Relaxed structures: I4/mmm TiAl3(001) on Cmcm La3TaO7(100)

4 cells of TiAl3(001) on 1 of La3TaO7(100), with [010] along [010]; the film is strained by +1.5% and −1.3% in the plane and +0.1% along its normal. The learned potential PET-MAD placed the film on the substrate, for up to three pairs of terminations. DFT then relaxed up to 6 Å on each side of the interface, with the rest of the substrate held and the rest of the film rigid, and the same atoms of each slab alone.

The interface (36 Al, 24 La, 56 O, 8 Ta and 12 Ti atoms), relaxed in r2SCAN+rVV10:
136
Lattice="7.5291 0 0 0 7.7489 0 0 0 50.4" pbc="T T F"
La 6.269 1.939 7.695
La 1.255 5.812 7.692
O 4.249 1.937 8.293
O 3.27 5.81 8.295
O 1.351 0.164 8.59
O 1.344 3.712 8.586
O 6.177 4.042 8.591
O 6.182 7.585 8.584
La 3.759 3.874 9.673
La 3.766 7.748 9.669
Ta 0.001 0.001 10.045
O 7.055 1.938 10.03
Ta 7.528 3.874 10.045
O 0.473 5.813 10.023
O 3.924 1.936 11.233
O 3.607 5.812 11.235
O 1.399 0.277 11.371
O 1.405 3.6 11.366
O 6.13 4.15 11.372
O 6.126 7.472 11.366
La 5.926 1.936 12.454
La 1.604 5.811 12.455
La 2.258 1.937 12.943
La 5.271 5.812 12.943
O 0.193 1.937 14.026
O 7.337 5.812 14.026
O 5.162 0.267 14.085
O 5.162 3.608 14.085
O 2.367 4.141 14.085
O 2.367 7.482 14.085
La 0 0 15.476
Ta 3.765 0 15.476
O 3.276 1.937 15.476
La 0 3.875 15.476
Ta 3.765 3.875 15.476
O 4.253 5.812 15.476
O 5.162 0.267 16.867
O 0.193 1.937 16.926
O 5.162 3.608 16.867
O 2.367 4.141 16.867
O 7.337 5.812 16.926
O 2.367 7.482 16.867
La 2.258 1.937 18.009
La 5.271 5.812 18.009
La 6.022 1.937 18.528
La 1.507 5.812 18.528
O 3.957 1.937 19.611
O 3.572 5.812 19.611
O 1.397 0.267 19.67
O 1.397 3.608 19.67
O 6.132 4.141 19.67
O 6.132 7.482 19.67
Ta 0 0 21.061
La 3.765 0 21.061
O 7.041 1.937 21.061
Ta 0 3.875 21.061
La 3.765 3.875 21.061
O 0.488 5.812 21.061
O 1.397 0.267 22.453
O 3.957 1.937 22.511
O 1.397 3.608 22.453
O 6.132 4.141 22.453
O 3.572 5.812 22.511
O 6.132 7.482 22.453
La 6.022 1.937 23.594
La 1.507 5.812 23.594
La 2.163 1.966 24.082
La 5.367 5.841 24.082
O 4.885 3.571 24.888
O 2.646 7.445 24.888
O 5.307 0.284 25.344
O 2.224 4.159 25.344
O 0.164 1.997 25.396
O 7.367 5.871 25.396
Ta 3.817 3.791 26.45
Ta 3.713 7.666 26.449
O 3.309 1.886 26.473
O 4.221 5.761 26.474
La 7.264 0.144 26.967
La 0.266 4.019 26.967
O 5.357 3.673 27.669
O 2.172 7.548 27.669
O 4.859 0.088 28.11
O 2.671 3.962 28.11
O 0.473 1.98 28.468
O 7.058 5.854 28.465
La 2.568 1.753 28.846
La 4.963 5.628 28.846
Al 0.026 1.772 31.939
Al 0.002 5.646 31.941
Al 1.921 3.72 32.045
Al 5.634 3.692 32.034
Al 1.924 7.566 32.034
Al 5.637 7.595 32.045
Al 3.782 1.768 32.094
Al 3.776 5.642 32.096
Ti 0.015 3.704 34.004
Ti 0.013 7.578 34.004
Al 1.889 1.764 34.135
Al 5.671 1.769 34.133
Ti 3.777 3.705 34.07
Al 1.887 5.644 34.133
Al 5.669 5.639 34.135
Ti 3.781 7.579 34.07
Al 0.015 1.765 36.199
Al 3.779 1.765 36.202
Al 1.892 3.701 36.193
Al 5.666 3.703 36.191
Al 0.014 5.639 36.199
Al 3.779 5.64 36.202
Al 1.892 7.577 36.191
Al 5.666 7.575 36.193
Ti 1.897 1.764 38.307
Ti 5.662 1.764 38.307
Ti 1.897 5.639 38.307
Ti 5.662 5.639 38.307
Al 0.014 3.702 38.371
Al 3.779 3.702 38.371
Al 0.014 7.576 38.371
Al 3.779 7.576 38.371
Al 0.013 1.764 40.505
Al 3.778 1.764 40.505
Al 1.895 3.701 40.514
Al 5.66 3.701 40.514
Al 0.013 5.638 40.505
Al 3.778 5.638 40.505
Al 1.895 7.576 40.514
Al 5.66 7.576 40.514
Ti 0.012 3.697 42.554
Ti 3.776 3.697 42.554
Ti 0.012 7.572 42.554
Ti 3.776 7.572 42.554
Al 1.895 1.76 42.66
Al 5.659 1.76 42.66
Al 1.895 5.634 42.66
Al 5.659 5.634 42.66

The slab of Cmcm La3TaO7(100) alone (24 La, 56 O and 8 Ta atoms), relaxed in r2SCAN+rVV10:
88
Lattice="7.5291 0 0 0 7.7489 0 0 0 34.56" pbc="T T F"
La 6.269 1.939 6.708
La 1.255 5.812 6.705
O 4.249 1.937 7.306
O 3.27 5.81 7.308
O 1.351 0.164 7.603
O 1.344 3.712 7.599
O 6.177 4.042 7.604
O 6.182 7.585 7.597
La 3.759 3.874 8.686
La 3.766 7.748 8.682
O 7.055 1.938 9.043
O 0.473 5.813 9.036
Ta 0.001 0.001 9.058
Ta 7.528 3.874 9.058
O 3.924 1.936 10.246
O 3.607 5.812 10.248
O 1.399 0.277 10.384
O 1.405 3.6 10.38
O 6.13 4.15 10.385
O 6.126 7.472 10.379
La 5.926 1.936 11.467
La 1.604 5.811 11.468
La 2.258 1.937 11.956
La 5.271 5.812 11.956
O 0.193 1.937 13.039
O 7.337 5.812 13.039
O 5.162 0.267 13.098
O 5.162 3.608 13.098
O 2.367 4.141 13.098
O 2.367 7.482 13.098
La 0 0 14.489
Ta 3.765 0 14.489
O 3.276 1.937 14.489
La 0 3.875 14.489
Ta 3.765 3.875 14.489
O 4.253 5.812 14.489
O 5.162 0.267 15.88
O 0.193 1.937 15.939
O 5.162 3.608 15.88
O 2.367 4.141 15.88
O 7.337 5.812 15.939
O 2.367 7.482 15.88
La 2.258 1.937 17.023
La 5.271 5.812 17.023
La 6.022 1.937 17.541
La 1.507 5.812 17.541
O 3.957 1.937 18.624
O 3.572 5.812 18.624
O 1.397 0.267 18.683
O 1.397 3.608 18.683
O 6.132 4.141 18.683
O 6.132 7.482 18.683
Ta 0 0 20.074
La 3.765 0 20.074
O 7.041 1.937 20.074
Ta 0 3.875 20.074
La 3.765 3.875 20.074
O 0.488 5.812 20.074
O 1.397 0.267 21.466
O 3.957 1.937 21.525
O 1.397 3.608 21.466
O 6.132 4.141 21.466
O 3.572 5.812 21.525
O 6.132 7.482 21.466
La 6.022 1.937 22.608
La 1.507 5.812 22.608
La 2.178 1.962 23.093
La 5.35 5.838 23.093
O 4.943 3.574 23.985
O 2.601 7.445 23.974
O 0.166 1.993 24.341
O 7.364 5.869 24.341
O 5.284 0.288 24.357
O 2.25 4.162 24.352
O 3.293 1.897 25.535
Ta 3.809 3.809 25.503
O 4.237 5.771 25.54
Ta 3.72 7.683 25.503
La 7.306 0.119 25.914
La 0.217 3.993 25.911
O 5.31 3.669 26.775
O 2.209 7.548 26.762
O 4.895 0.105 27.141
O 2.623 3.979 27.134
O 0.475 1.989 27.323
O 7.049 5.862 27.324
La 2.498 1.794 27.86
La 5.028 5.668 27.866

The strained slab of I4/mmm TiAl3(001) alone (36 Al and 12 Ti atoms), relaxed in r2SCAN+rVV10:
48
Lattice="7.5291 0 0 0 7.7489 0 0 0 24" pbc="T T F"
Al 0.019 1.739 6.698
Al 3.784 1.739 6.698
Al 1.901 3.677 6.698
Al 5.665 3.677 6.698
Al 0.019 5.613 6.698
Al 3.784 5.613 6.698
Al 1.901 7.551 6.698
Al 5.665 7.551 6.698
Ti 0.019 3.676 8.695
Ti 3.783 3.676 8.695
Ti 0.019 7.551 8.695
Ti 3.783 7.551 8.695
Al 1.901 1.739 8.795
Al 5.666 1.739 8.795
Al 1.901 5.614 8.795
Al 5.666 5.614 8.795
Al 1.901 3.677 10.85
Al 5.666 3.677 10.85
Al 1.901 7.551 10.85
Al 5.666 7.551 10.85
Al 0.02 1.739 10.859
Al 3.784 1.739 10.859
Al 0.02 5.613 10.859
Al 3.784 5.613 10.859
Ti 1.903 1.739 12.964
Ti 5.668 1.739 12.964
Al 0.02 3.676 13.027
Al 3.784 3.676 13.027
Ti 1.903 5.613 12.964
Ti 5.668 5.613 12.964
Al 0.02 7.551 13.027
Al 3.784 7.551 13.027
Al 0.019 1.738 15.161
Al 3.784 1.738 15.161
Al 1.901 3.676 15.17
Al 5.666 3.676 15.17
Al 0.019 5.613 15.161
Al 3.784 5.613 15.161
Al 1.901 7.551 15.17
Al 5.666 7.551 15.17
Ti 0.018 3.672 17.21
Ti 3.782 3.672 17.21
Ti 0.018 7.546 17.21
Ti 3.782 7.546 17.21
Al 1.901 1.735 17.316
Al 5.665 1.735 17.316
Al 1.901 5.609 17.316
Al 5.665 5.609 17.316

The interface (36 Al, 24 La, 56 O, 8 Ta and 12 Ti atoms), relaxed in r2SCAN+rVV10:
136
Lattice="7.5291 0 0 0 7.7489 0 0 0 48" pbc="T T F"
La 6.269 1.939 6.542
La 1.255 5.812 6.539
O 4.249 1.937 7.139
O 3.27 5.81 7.142
O 1.351 0.164 7.437
O 1.344 3.712 7.433
O 6.177 4.042 7.438
O 6.182 7.585 7.431
La 3.759 3.874 8.52
La 3.766 7.748 8.516
Ta 0.001 0.001 8.892
O 7.055 1.938 8.877
Ta 7.528 3.874 8.892
O 0.473 5.813 8.87
O 3.924 1.936 10.08
O 3.607 5.812 10.081
O 1.399 0.277 10.218
O 1.405 3.6 10.213
O 6.13 4.15 10.218
O 6.126 7.472 10.213
La 5.926 1.936 11.3
La 1.604 5.811 11.302
La 2.258 1.937 11.79
La 5.271 5.812 11.79
O 5.162 0.267 12.932
O 0.193 1.937 12.873
O 5.162 3.608 12.932
O 2.367 4.141 12.932
O 7.337 5.812 12.873
O 2.367 7.482 12.932
La 0 0 14.323
Ta 3.765 0 14.323
O 3.276 1.937 14.323
La 0 3.875 14.323
Ta 3.765 3.875 14.323
O 4.253 5.812 14.323
O 5.162 0.267 15.714
O 5.162 3.608 15.714
O 2.367 4.141 15.714
O 2.367 7.482 15.714
O 0.193 1.937 15.773
O 7.337 5.812 15.773
La 2.258 1.937 16.856
La 5.271 5.812 16.856
La 6.022 1.937 17.375
La 1.507 5.812 17.375
O 1.397 0.267 18.517
O 3.957 1.937 18.458
O 1.397 3.608 18.517
O 6.132 4.141 18.517
O 3.572 5.812 18.458
O 6.132 7.482 18.517
Ta 0 0 19.908
La 3.765 0 19.908
O 7.041 1.937 19.908
Ta 0 3.875 19.908
La 3.765 3.875 19.908
O 0.488 5.812 19.908
O 1.397 0.267 21.299
O 1.397 3.608 21.299
O 6.132 4.141 21.299
O 6.132 7.482 21.299
O 3.957 1.937 21.358
O 3.572 5.812 21.358
La 6.022 1.937 22.441
La 1.507 5.812 22.441
La 2.096 1.9 22.916
La 5.434 5.774 22.915
O 4.985 0.256 23.742
O 2.546 4.131 23.742
O 5.328 3.585 24.049
O 2.203 7.459 24.049
O 0.161 1.87 24.465
O 7.369 5.745 24.465
O 3.32 1.924 25.198
Ta 3.753 3.854 25.189
O 4.211 5.798 25.199
Ta 3.777 7.729 25.189
La 7.348 3.758 25.94
La 0.182 7.632 25.942
O 5.128 0.167 26.6
O 2.403 4.041 26.6
O 5.019 3.662 26.754
O 2.512 7.536 26.754
O 0.494 1.852 27.749
La 3.199 1.955 27.691
O 7.04 5.727 27.749
La 4.333 5.829 27.691
Ti 0.148 1.81 29.546
Ti 7.386 5.684 29.545
Al 5.63 3.646 30.107
Al 1.905 7.521 30.107
Al 1.888 3.831 30.16
Al 5.647 7.706 30.158
Ti 3.692 1.798 30.252
Ti 3.843 5.673 30.252
Al 1.867 1.786 32.189
Al 5.653 1.791 32.203
Al 3.771 3.724 32.233
Al 7.528 3.722 32.189
Al 1.883 5.666 32.203
Al 5.669 5.661 32.189
Al 0.007 7.597 32.188
Al 3.765 7.599 32.233
Al 0.009 1.78 34.322
Al 3.765 1.78 34.347
Ti 1.871 3.721 34.332
Ti 5.665 3.716 34.33
Al 3.771 5.655 34.347
Al 7.526 5.654 34.322
Ti 1.871 7.59 34.33
Ti 5.665 7.596 34.332
Al 1.886 1.781 36.469
Al 5.651 1.781 36.469
Al 0.002 3.717 36.455
Al 3.766 3.717 36.455
Al 1.886 5.655 36.469
Al 5.651 5.655 36.469
Al 0.002 7.591 36.455
Al 3.766 7.591 36.455
Al 1.887 3.717 38.548
Al 5.651 3.717 38.548
Al 1.887 7.592 38.548
Al 5.651 7.592 38.548
Ti 0.006 1.779 38.609
Ti 3.771 1.779 38.609
Ti 0.006 5.653 38.609
Ti 3.771 5.653 38.609
Al 1.885 1.783 40.649
Al 5.649 1.783 40.649
Al 0.004 3.718 40.647
Al 3.769 3.718 40.647
Al 1.885 5.657 40.649
Al 5.649 5.657 40.649
Al 0.004 7.593 40.647
Al 3.769 7.593 40.647

The strained slab of I4/mmm TiAl3(001) alone (36 Al and 12 Ti atoms), relaxed in r2SCAN+rVV10:
48
Lattice="7.5291 0 0 0 7.7489 0 0 0 24" pbc="T T F"
Al 1.897 3.285 6.658
Al 5.651 3.287 6.657
Al 1.887 7.162 6.657
Al 5.661 7.16 6.657
Ti 3.776 1.343 6.769
Ti 0.007 1.354 6.768
Ti 0.009 5.219 6.769
Ti 3.773 5.23 6.769
Al 1.892 1.349 8.838
Al 5.656 1.349 8.839
Al 0.009 3.287 8.841
Al 3.774 3.287 8.843
Al 1.892 5.224 8.839
Al 5.656 5.224 8.839
Al 0.009 7.161 8.844
Al 3.774 7.161 8.842
Al 0.009 1.35 10.973
Al 3.774 1.349 10.973
Ti 1.892 3.286 11.014
Ti 5.656 3.287 11.014
Al 0.009 5.223 10.973
Al 3.774 5.224 10.973
Ti 1.891 7.161 11.014
Ti 5.656 7.161 11.014
Al 1.892 1.35 13.138
Al 5.657 1.35 13.138
Al 0.008 3.286 13.125
Al 3.772 3.286 13.125
Al 1.892 5.225 13.138
Al 5.657 5.225 13.138
Al 0.008 7.161 13.125
Al 3.772 7.161 13.125
Al 1.893 3.287 15.218
Al 5.657 3.287 15.218
Al 1.893 7.161 15.218
Al 5.657 7.161 15.218
Ti 0.012 1.348 15.278
Ti 3.777 1.348 15.278
Ti 0.012 5.223 15.278
Ti 3.777 5.223 15.278
Al 1.891 1.352 17.318
Al 5.655 1.352 17.318
Al 0.01 3.288 17.317
Al 3.775 3.288 17.317
Al 1.891 5.226 17.318
Al 5.655 5.226 17.318
Al 0.01 7.162 17.317
Al 3.775 7.162 17.317
